Relaxed surfaces of Lu3Ga5O12 (Ia-3d)

Miller indices refer to the conventional cell with roughly a = 12.3 Å. A slab's termination, or an adsorbate's site, needn't be the most stable one. Unless it was free, the lattice is the bulk crystal's, which may come from another functional.

A (100) slab (40 Ga, 24 Lu and 96 O atoms), relaxed in r2SCAN+rVV10 with the first 60 atoms held:
160
Lattice="12.1365 0 0 0 12.1365 0 0 0 27.3765" pbc="T T F"
O 4.86 2.338 11.848
O 7.276 3.73 11.848
O 1.208 8.406 11.848
O 10.928 9.798 11.848
Ga 1.517 0 12.171
Lu 4.551 0 12.171
Ga 7.585 0 12.171
Lu 10.619 0 12.171
Ga 3.034 3.034 12.171
Ga 9.102 3.034 12.171
Lu 1.517 6.068 12.171
Ga 4.551 6.068 12.171
Lu 7.585 6.068 12.171
Ga 10.619 6.068 12.171
Ga 3.034 9.102 12.171
Ga 9.102 9.102 12.171
O 10.928 2.338 12.495
O 1.208 3.73 12.495
O 7.276 8.406 12.495
O 4.86 9.798 12.495
O 2.711 1.208 12.867
O 9.426 4.86 12.867
O 3.358 7.276 12.867
O 8.779 10.928 12.867
O 6.392 0.696 13.379
O 5.745 5.372 13.379
O 11.813 6.764 13.379
O 0.324 11.44 13.379
Ga 0 3.034 13.688
Lu 6.068 3.034 13.688
Lu 0 9.102 13.688
Ga 6.068 9.102 13.688
O 8.406 2.711 13.997
O 3.73 3.358 13.997
O 9.798 8.779 13.997
O 2.338 9.426 13.997
O 10.311 0.324 14.509
O 1.826 5.745 14.509
O 7.894 6.392 14.509
O 4.242 11.813 14.509
O 0.696 1.826 14.882
O 11.44 4.242 14.882
O 5.372 7.894 14.882
O 6.764 10.311 14.882
Ga 0 0 15.205
Ga 6.068 0 15.205
Lu 3.034 1.517 15.205
Ga 9.102 1.517 15.205
Ga 3.034 4.551 15.205
Lu 9.102 4.551 15.205
Ga 0 6.068 15.205
Ga 6.068 6.068 15.205
Lu 3.034 7.585 15.205
Ga 9.102 7.585 15.205
Ga 3.034 10.619 15.205
Lu 9.102 10.619 15.205
O 5.372 1.826 15.529
O 6.764 4.242 15.529
O 0.696 7.894 15.529
O 11.44 10.311 15.529
O 1.974 2.813 7.551
O 10.163 3.255 7.551
Ga 0 3.034 7.728
Lu 0 9.102 7.844
O 2.158 8.858 7.939
O 9.979 9.347 7.939
O 1.728 0.037 8.438
O 10.409 6.031 8.438
O 4.19 6.324 8.452
O 7.947 11.881 8.452
Ga 2.68 1.578 8.776
Ga 9.457 4.49 8.776
O 11.614 1.706 8.873
O 0.522 4.362 8.873
O 6.824 7.726 8.872
O 5.312 10.479 8.872
Ga 3.03 7.619 8.997
Ga 9.106 10.586 8.997
Lu 8.946 7.559 9.132
Lu 3.19 10.646 9.132
Ga 6.148 0.038 9.17
Lu 9.139 1.502 9.213
Lu 2.997 4.566 9.213
Ga 5.988 6.03 9.17
Ga 0.074 0.028 9.333
O 4.207 0.627 9.296
O 7.93 5.441 9.296
Ga 12.063 6.041 9.333
O 11.683 7.874 9.447
O 0.453 10.331 9.447
O 6.921 1.811 9.455
O 5.216 4.257 9.455
O 1.819 6.392 9.771
O 10.317 11.813 9.771
O 2.319 2.687 10.295
O 9.818 3.382 10.295
O 3.71 8.748 10.314
O 8.427 9.457 10.314
Lu 6.068 9.102 10.39
Ga 6.068 3.034 10.515
Lu 0 3.034 10.695
Ga 0 9.102 10.711
O 5.797 6.679 10.988
O 6.34 11.526 10.988
O 0.306 0.722 11.059
O 11.831 5.347 11.059
O 9.411 7.235 11.381
O 2.726 10.969 11.381
O 8.82 1.195 11.489
O 3.316 4.873 11.489
O 7.891 0.344 15.948
O 4.246 5.724 15.948
O 10.29 6.371 15.87
O 1.846 11.834 15.87
O 9.812 2.727 16.339
O 2.325 3.342 16.339
O 8.322 8.803 16.376
O 3.814 9.402 16.376
Ga 6.068 3.034 16.688
Lu 6.068 9.102 16.709
Ga 0 9.102 16.812
Lu 0 3.034 16.91
O 11.734 0.671 16.998
O 0.402 5.397 16.998
O 6.366 6.786 17.057
O 5.77 11.419 17.057
O 3.439 1.197 17.567
O 8.698 4.871 17.567
O 2.721 7.315 17.723
O 9.415 10.89 17.723
O 10.817 8.347 17.786
O 1.32 9.857 17.786
O 7.339 2.527 17.963
O 4.798 3.542 17.963
Ga 2.852 3.039 18.109
Ga 9.284 3.03 18.109
Ga 9.114 9.004 18.116
Ga 3.022 9.201 18.116
Lu 7.609 0.067 18.161
Lu 4.528 6.001 18.161
Lu 10.668 6.093 18.195
Lu 1.469 12.111 18.195
Ga 4.594 -0.001 18.333
Ga 7.542 6.069 18.333
Ga 10.667 0.039 18.409
Ga 1.469 6.029 18.409
O 1.273 2.214 18.521
O 10.863 3.854 18.521
O 9.317 1.253 18.834
O 2.819 4.816 18.834
O 4.838 8.324 18.753
O 7.298 9.88 18.753
O 8.715 7.335 18.942
O 3.422 10.87 18.942
O 5.837 0.861 19.428
O 6.3 5.207 19.428
Lu 6.068 3.034 19.527
O 0.144 6.486 19.507
O 11.992 11.719 19.507
Ga 6.068 9.102 19.829

A (110) slab (40 Ga, 24 Lu and 96 O atoms), relaxed in r2SCAN+rVV10:
160
Lattice="10.5105 0 0 -3.5035 9.9094 0 0 0 32.4036" pbc="T T F"
O -1.023 6.683 7.705
O 6.744 1.936 7.836
O 6.618 5.146 7.881
Ga 8.437 5.34 7.972
O 1.554 3.865 8.178
O 5.332 8.23 8.176
O 2.241 8.488 8.413
Ga 6.082 3.369 8.577
O 9.109 0.988 8.705
Ga 5.434 6.481 8.676
Lu 2.479 2.154 8.82
Lu 0.001 8.209 8.777
Lu 6.996 0.255 8.93
O 4.312 3.3 8.851
Ga 6.477 9.337 9.038
O 3.851 0.362 9.071
O -2.216 9.669 9.06
O -1.369 4.253 9.301
O 3.82 5.867 9.341
Ga 2.846 7.362 9.716
Ga 9.5 2.396 9.776
Lu 0.83 4.769 9.816
O 1.097 6.921 10.193
O 0.765 2.551 10.315
O 6.251 6.604 10.303
O 6.586 3.797 10.402
O -1.33 7.66 10.708
Ga 4.337 0.725 10.78
Lu 4.381 4.187 10.83
Ga -2.213 9.236 10.908
O 6.157 0.961 10.952
O 3.306 2.218 10.984
O 3.743 8.308 11.015
O 6.415 9.148 11.034
Lu 7.915 5.552 11.064
O 8.715 1.939 11.328
O 2.245 4.433 11.599
O -0.46 5.45 11.744
Ga 5.384 7.534 11.769
Ga 7.014 2.503 11.879
Ga 0.145 7.329 11.93
Ga 1.745 2.495 12.027
O 0.584 9.308 12.039
O 1.432 0.527 12.263
O 4.538 5.835 12.486
O 5.391 3.23 12.706
O 6.992 6.729 12.747
O 7.845 4.157 12.764
Lu 9.682 0.646 12.897
Ga 2.759 5.607 12.933
Lu 2.725 9.312 12.85
O 1.75 7.135 12.97
O 0.175 2.783 13.087
Ga -0.86 4.29 13.09
O 4.92 8.655 13.334
O 7.445 1.271 13.413
O -0.742 7.649 13.678
O 2.638 2.304 13.769
Lu 2.691 0.006 14.115
Ga 4.437 2.463 14.069
Lu 6.165 4.989 14.058
Ga -2.523 7.438 14.111
O 4.823 0.705 14.396
O -2.946 9.171 14.475
O 2.34 5.017 14.629
O -0.4 4.938 14.742
Ga 4.484 8.083 15.043
O 9.713 1.419 15.124
Ga 7.933 1.849 15.09
Lu 0.97 6.825 15.129
O 2.693 8.489 15.055
Lu 0.944 3.091 15.184
O 4.855 3.665 15.386
O 7.562 6.245 15.435
O 4.845 6.318 15.425
O 7.579 3.615 15.493
O 1.693 1.072 15.971
O 0.188 8.813 15.968
Ga -1.681 4.963 16.242
Ga 3.574 4.963 16.162
Ga -3.432 9.899 16.226
Ga 1.823 9.899 16.178
O 6.949 1.072 16.432
O 5.443 8.813 16.435
O 2.324 3.615 16.91
O -0.4 3.665 17.018
O 2.307 6.245 16.968
O -0.41 6.318 16.979
Lu 6.199 3.091 17.219
O 4.458 1.419 17.279
Ga 2.677 1.849 17.314
Lu 6.225 6.825 17.275
O -2.563 8.489 17.348
Ga -0.771 8.083 17.36
O 4.855 4.938 17.662
O 7.596 5.017 17.774
O 2.309 9.171 17.929
O 10.079 0.705 18.007
Lu 7.946 0.006 18.289
Ga -0.818 2.463 18.334
Lu 0.91 4.989 18.346
Ga 2.732 7.438 18.293
O 7.894 2.304 18.635
O 4.514 7.649 18.726
O 2.189 1.271 18.991
O -0.336 8.655 19.07
O 5.43 2.783 19.316
Ga 4.396 4.29 19.313
O 7.005 7.135 19.433
Lu 4.427 0.646 19.506
Ga 8.015 5.607 19.471
O 2.59 4.157 19.64
Lu -2.531 9.312 19.553
O 0.136 3.23 19.697
O 1.736 6.729 19.657
O -0.717 5.835 19.917
O 6.687 0.527 20.14
Ga 7 2.495 20.377
O 5.84 9.308 20.365
Ga 1.758 2.503 20.525
Ga 5.4 7.329 20.473
Ga 0.129 7.534 20.634
O 4.795 5.45 20.659
O 7.5 4.433 20.805
O 3.459 1.939 21.076
Lu 2.66 5.552 21.34
O 8.561 2.218 21.419
O -1.512 8.308 21.389
O 1.16 9.148 21.369
O 0.901 0.961 21.451
Ga 3.042 9.236 21.496
Ga 9.592 0.725 21.624
Lu -0.875 4.187 21.574
O 3.925 7.66 21.696
O 1.33 3.797 22.002
O 6.021 2.551 22.089
O 0.996 6.604 22.101
O 6.353 6.921 22.211
Ga 4.245 2.396 22.628
Lu 6.085 4.769 22.587
Ga -2.409 7.362 22.688
O 3.886 4.253 23.103
O -1.435 5.867 23.063
O 9.106 0.362 23.333
O 3.039 9.669 23.344
Ga 1.222 9.337 23.366
Lu 1.741 0.255 23.474
Lu 7.734 2.154 23.584
O -0.943 3.3 23.553
Lu 5.257 8.209 23.627
O 3.853 0.988 23.699
Ga 0.179 6.481 23.728
Ga 0.827 3.369 23.827
O 7.496 8.488 23.991
O 6.81 3.865 24.225
O 0.076 8.23 24.228
Ga 3.182 5.34 24.432
O 1.363 5.146 24.523
O 1.489 1.936 24.568
O 4.232 6.683 24.699

A (100) slab (40 Ga, 24 Lu and 96 O atoms), relaxed in r2SCAN+rVV10 with the first 64 atoms held:
160
Lattice="12.1365 0 0 0 12.1365 0 0 0 27.0677" pbc="T T F"
O 3.358 1.208 11.475
O 8.779 4.86 11.475
O 2.711 7.276 11.475
O 9.426 10.928 11.475
O 7.276 2.338 11.848
O 4.86 3.73 11.848
O 10.928 8.406 11.848
O 1.208 9.798 11.848
Lu 1.517 0 12.171
Ga 4.551 0 12.171
Lu 7.585 0 12.171
Ga 10.619 0 12.171
Ga 3.034 3.034 12.171
Ga 9.102 3.034 12.171
Ga 1.517 6.068 12.171
Lu 4.551 6.068 12.171
Ga 7.585 6.068 12.171
Lu 10.619 6.068 12.171
Ga 3.034 9.102 12.171
Ga 9.102 9.102 12.171
O 1.208 2.338 12.495
O 10.928 3.73 12.495
O 4.86 8.406 12.495
O 7.276 9.798 12.495
O 9.426 1.208 12.867
O 2.711 4.86 12.867
O 8.779 7.276 12.867
O 3.358 10.928 12.867
O 5.745 0.696 13.379
O 6.392 5.372 13.379
O 0.324 6.764 13.379
O 11.813 11.44 13.379
Ga 0 3.034 13.688
Lu 6.068 3.034 13.688
Lu 0 9.102 13.688
Ga 6.068 9.102 13.688
O 3.73 2.711 13.997
O 8.406 3.358 13.997
O 2.338 8.779 13.997
O 9.798 9.426 13.997
O 1.826 0.324 14.509
O 10.311 5.745 14.509
O 4.242 6.392 14.509
O 7.894 11.813 14.509
O 11.44 1.826 14.882
O 0.696 4.242 14.882
O 6.764 7.894 14.882
O 5.372 10.311 14.882
Ga 0 0 15.205
Ga 6.068 0 15.205
Ga 3.034 1.517 15.205
Lu 9.102 1.517 15.205
Lu 3.034 4.551 15.205
Ga 9.102 4.551 15.205
Ga 0 6.068 15.205
Ga 6.068 6.068 15.205
Ga 3.034 7.585 15.205
Lu 9.102 7.585 15.205
Lu 3.034 10.619 15.205
Ga 9.102 10.619 15.205
O 6.764 1.826 15.529
O 5.372 4.242 15.529
O 11.44 7.894 15.529
O 0.696 10.311 15.529
Ga 0 3.034 7.263
Ga 6.068 9.102 7.263
O 8.224 2.769 7.924
Lu 6.068 3.034 7.856
O 3.912 3.299 7.924
O 9.98 8.837 7.924
Lu 0 9.102 7.856
O 2.156 9.368 7.924
O 10.334 0.255 8.468
O 1.802 5.813 8.468
O 7.87 6.323 8.468
O 4.266 11.882 8.468
O 0.745 1.842 8.698
O 11.392 4.227 8.698
O 5.323 7.91 8.698
O 6.813 10.295 8.698
Ga 9.091 1.53 8.995
Ga 3.045 4.538 8.995
Ga 9.114 7.598 8.995
Ga 3.023 10.606 8.995
Ga 12.09 0.189 9.237
Ga 0.046 5.879 9.237
Ga 6.115 6.258 9.237
Ga 6.022 11.947 9.237
Lu 3.053 1.536 9.251
Lu 9.083 4.533 9.251
Lu 3.015 7.604 9.251
Lu 9.122 10.601 9.251
O 5.555 1.749 9.406
O 6.582 4.32 9.406
O 0.513 7.817 9.406
O 11.623 10.388 9.406
O 7.881 0.297 9.681
O 4.256 5.771 9.681
O 10.324 6.366 9.681
O 1.813 11.839 9.681
O 9.776 2.682 10.282
O 2.36 3.386 10.282
O 8.429 8.75 10.282
O 3.708 9.455 10.282
Lu 0 3.034 10.658
Ga 6.068 3.034 10.706
Ga 0 9.102 10.706
Lu 6.068 9.102 10.658
O 11.811 0.755 10.981
O 0.326 5.313 10.981
O 6.394 6.823 10.981
O 5.742 11.382 10.981
O 4.221 0.284 15.817
O 7.915 5.784 15.817
O 1.847 6.352 15.817
O 10.29 11.852 15.817
O 2.289 2.727 16.305
O 9.848 3.341 16.305
O 3.779 8.796 16.305
O 8.357 9.409 16.305
Ga 6.068 3.034 16.832
Ga 0 9.102 16.832
Lu 0 3.034 16.94
Lu 6.068 9.102 16.94
O 0.342 0.699 16.973
O 11.794 5.369 16.973
O 5.726 6.767 16.973
O 6.41 11.438 16.973
O 8.658 1.254 17.546
O 3.478 4.814 17.546
O 9.546 7.322 17.546
O 2.59 10.882 17.546
O 4.737 2.265 17.76
O 7.399 3.803 17.76
O 1.331 8.333 17.76
O 10.806 9.872 17.76
Ga 2.988 2.93 18.099
Ga 9.148 3.138 18.099
Ga 3.08 8.998 18.099
Ga 9.057 9.207 18.099
Lu 4.523 0.007 18.176
Lu 1.545 6.075 18.176
Lu 7.614 6.061 18.176
Lu 10.591 12.129 18.176
Ga 1.434 0.007 18.34
Ga 4.634 6.075 18.34
Ga 10.702 6.061 18.34
Ga 7.503 12.13 18.34
O 10.77 2.249 18.494
O 1.367 3.82 18.494
O 7.435 8.317 18.494
O 4.701 9.888 18.494
O 2.742 1.18 18.815
O 9.394 4.889 18.815
O 3.326 7.248 18.815
O 8.81 10.957 18.815
O 6.159 0.494 19.422
O 5.978 5.574 19.422
O 12.046 6.562 19.422
O 0.091 11.643 19.422
